Relaxed structures: P-43m Cu3VS4(100) on I4/mmm CaO2(001)

2 cells of Cu3VS4(100) on 5 of CaO2(001), with [011] along [120]; the film is strained by −3.1% and −3.1% in the plane and +1.4% along its normal. The learned potential PET-MAD placed the film on the substrate, for up to three pairs of terminations. DFT then relaxed up to 6 Å on each side of the interface, with the rest of the substrate held and the rest of the film rigid, and the same atoms of each slab alone.

The interface (30 Ca, 30 Cu, 60 O, 40 S and 10 V atoms), relaxed in r2SCAN+rVV10:
170
Lattice="3.2731 6.5462 0 -6.5462 3.2731 0 0 0 60.48" pbc="T T F"
O -3.276 3.264 7.072
O -0.002 3.264 7.072
O -3.276 6.537 7.072
O -0.003 6.537 7.072
O -3.276 9.81 7.072
Ca -1.639 1.629 7.894
Ca -4.912 4.902 7.894
Ca -1.639 4.902 7.894
Ca 1.634 4.902 7.894
Ca -1.639 8.175 7.894
O -3.273 3.267 8.581
O 0 3.267 8.581
O -3.273 6.54 8.581
O 0 6.54 8.581
O -3.273 9.813 8.581
O -1.651 1.641 10.434
O -4.924 4.914 10.434
O -1.651 4.914 10.434
O 1.622 4.914 10.434
O -1.651 8.188 10.434
Ca -3.283 3.274 11.195
Ca -0.01 3.274 11.195
Ca -3.283 6.547 11.195
Ca -0.01 6.547 11.195
Ca 3.264 6.547 11.195
O -1.637 1.637 11.931
O -4.91 4.91 11.931
O -1.637 4.91 11.931
O 1.637 4.91 11.931
O -1.637 8.183 11.931
O 0 0 13.744
O -3.273 3.273 13.744
O 0 3.273 13.744
O -3.273 6.546 13.744
O 0 6.546 13.744
Ca -1.637 1.637 14.496
Ca -4.91 4.91 14.496
Ca -1.637 4.91 14.496
Ca 1.637 4.91 14.496
Ca -1.637 8.183 14.496
O 0 0 15.248
O -3.273 3.273 15.248
O 0 3.273 15.248
O -3.273 6.546 15.248
O 0 6.546 15.248
O -1.637 1.637 17.061
O -4.91 4.91 17.061
O -1.637 4.91 17.061
O 1.637 4.91 17.061
O -1.637 8.183 17.061
Ca 0 0 17.813
Ca -3.273 3.273 17.813
Ca 0 3.273 17.813
Ca -3.273 6.546 17.813
Ca 0 6.546 17.813
O -1.637 1.637 18.565
O -4.91 4.91 18.565
O -1.637 4.91 18.565
O 1.637 4.91 18.565
O -1.637 8.183 18.565
O 0 0 20.378
O -3.273 3.273 20.378
O 0 3.273 20.378
O -3.273 6.546 20.378
O 0 6.546 20.378
Ca -1.594 8.165 21.024
Ca -4.876 4.885 21.134
Ca 1.636 4.893 21.081
Ca -1.635 1.634 21.183
Ca -1.613 4.879 21.215
O -3.279 3.233 21.875
O 0.06 3.223 21.87
O 0.027 6.513 21.877
O -3.201 6.578 21.866
O -3.235 9.735 21.859
O -5.025 5.029 23.627
O -1.742 1.65 23.701
O -1.774 4.754 23.695
O 1.564 4.993 23.739
O -1.675 8.179 23.93
Ca -0.009 0.075 24.173
Ca -3.295 6.47 24.254
Ca -0.005 3.293 24.466
Ca 0.028 6.544 24.624
Ca -3.23 3.219 24.8
O -4.885 4.851 25.113
O -1.542 1.58 25.192
O 1.787 4.836 25.241
O -1.588 4.944 25.184
O -1.594 8.112 25.448
Cu -3.08 8.349 26.763
S -2.631 2.178 27.911
S -5.939 3.634 27.956
S -0.928 5.254 27.974
S -4.137 6.905 28.032
Cu -1.084 1.193 29.21
V -1.773 3.691 29.226
Cu -4.246 2.931 29.278
Cu 0.697 4.438 29.275
Cu -2.451 6.167 29.342
V -3.416 8.584 29.305
S -0.21 2.814 30.533
S -3.33 4.511 30.585
S 1.509 6.082 30.578
S -1.792 7.867 30.62
Cu -1.755 3.655 31.965
Cu -3.435 8.598 31.988
S -2.562 2.074 33.378
S -5.884 3.621 33.38
S -0.974 5.258 33.38
S -4.198 6.983 33.378
Cu -0.953 1.208 34.69
Cu -4.221 2.842 34.684
V -1.767 3.665 34.684
Cu 0.689 4.479 34.684
Cu -2.59 6.118 34.69
V -3.404 8.575 34.684
S -0.179 2.869 35.994
S -3.359 4.455 35.992
S 1.551 6.092 35.992
S -1.815 7.779 35.994
Cu -1.767 3.666 37.395
Cu -3.404 8.575 37.395
S -2.562 2.074 38.796
S -5.884 3.621 38.799
S -0.974 5.258 38.799
S -4.198 6.983 38.796
Cu -0.953 1.208 40.108
Cu -4.221 2.842 40.103
V -1.767 3.665 40.102
Cu 0.689 4.479 40.103
Cu -2.59 6.118 40.108
V -3.404 8.575 40.102
S -0.179 2.869 41.412
S -3.359 4.455 41.411
S 1.551 6.092 41.411
S -1.815 7.779 41.412
Cu -1.767 3.666 42.814
Cu -3.404 8.575 42.814
S -2.562 2.074 44.215
S -5.884 3.621 44.218
S -0.974 5.258 44.218
S -4.198 6.983 44.215
Cu -0.953 1.208 45.527
Cu -4.221 2.842 45.521
V -1.767 3.665 45.521
Cu 0.689 4.479 45.521
Cu -2.59 6.118 45.527
V -3.404 8.575 45.521
S -0.179 2.869 46.831
S -3.359 4.455 46.829
S 1.551 6.092 46.829
S -1.815 7.779 46.831
Cu -1.768 3.667 48.212
Cu -3.403 8.577 48.245
S -2.565 2.076 49.613
S -0.976 5.259 49.612
S -5.884 3.622 49.653
S -4.199 6.982 49.654
Cu -0.99 1.193 50.946
Cu -4.217 2.81 50.943
V -1.767 3.666 50.883
Cu 0.679 4.525 50.94
Cu -2.55 6.138 50.951
V -3.404 8.576 50.985
S -0.142 2.853 52.235
S -3.394 4.477 52.234
S 1.593 6.073 52.28
S -1.858 7.802 52.283
Cu -1.77 3.661 53.396

The strained slab of P-43m Cu3VS4(100) alone (30 Cu, 40 S and 10 V atoms), relaxed in r2SCAN+rVV10:
80
Lattice="3.2731 6.5462 0 -6.5462 3.2731 0 0 0 40.32" pbc="T T F"
Cu -3.386 8.534 6.872
S -2.535 2.07 7.987
S -5.851 3.617 8.031
S -0.976 5.187 7.986
S -4.205 6.912 8.031
Cu -0.978 1.167 9.317
Cu -4.19 2.772 9.319
V -1.755 3.629 9.275
Cu 0.68 4.486 9.318
Cu -2.531 6.091 9.318
V -3.392 8.538 9.377
S -0.161 2.832 10.609
S -3.349 4.426 10.609
S 1.556 6.065 10.65
S -1.794 7.74 10.652
Cu -1.753 3.634 12.016
Cu -3.391 8.544 12.044
S -2.55 2.042 13.431
S -5.872 3.59 13.434
S -0.962 5.227 13.434
S -4.186 6.952 13.431
Cu -0.942 1.177 14.743
Cu -4.209 2.811 14.738
V -1.755 3.634 14.737
Cu 0.701 4.448 14.738
Cu -2.578 6.086 14.743
V -3.392 8.543 14.737
S -0.167 2.838 16.048
S -3.347 4.424 16.046
S 1.563 6.061 16.046
S -1.804 7.747 16.048
Cu -1.756 3.634 17.449
Cu -3.392 8.544 17.449
S -2.55 2.042 18.85
S -4.186 6.952 18.85
S -5.872 3.59 18.853
S -0.962 5.227 18.853
Cu -0.942 1.177 20.162
Cu -4.209 2.811 20.157
V -1.755 3.634 20.156
Cu 0.701 4.448 20.157
Cu -2.578 6.086 20.162
V -3.392 8.543 20.156
S -0.167 2.838 21.466
S -3.347 4.424 21.464
S 1.563 6.061 21.464
S -1.804 7.747 21.466
Cu -1.756 3.634 22.867
Cu -3.392 8.544 22.867
S -2.55 2.042 24.268
S -5.872 3.59 24.271
S -0.962 5.227 24.271
S -4.186 6.952 24.268
Cu -0.942 1.177 25.581
Cu -4.209 2.811 25.575
V -1.755 3.634 25.575
Cu 0.701 4.448 25.575
Cu -2.578 6.086 25.581
V -3.392 8.543 25.575
S -0.167 2.838 26.885
S -3.347 4.424 26.883
S 1.563 6.061 26.883
S -1.804 7.747 26.885
Cu -1.757 3.636 28.266
Cu -3.392 8.546 28.299
S -2.554 2.045 29.666
S -5.872 3.591 29.706
S -0.965 5.227 29.666
S -4.188 6.951 29.708
V -1.755 3.635 30.937
Cu -0.978 1.162 31
Cu -4.205 2.779 30.997
Cu 0.691 4.494 30.993
Cu -2.538 6.106 31.005
V -3.393 8.544 31.039
S -0.13 2.822 32.289
S -3.382 4.445 32.288
S 1.605 6.042 32.333
S -1.846 7.771 32.336
Cu -1.759 3.63 33.45
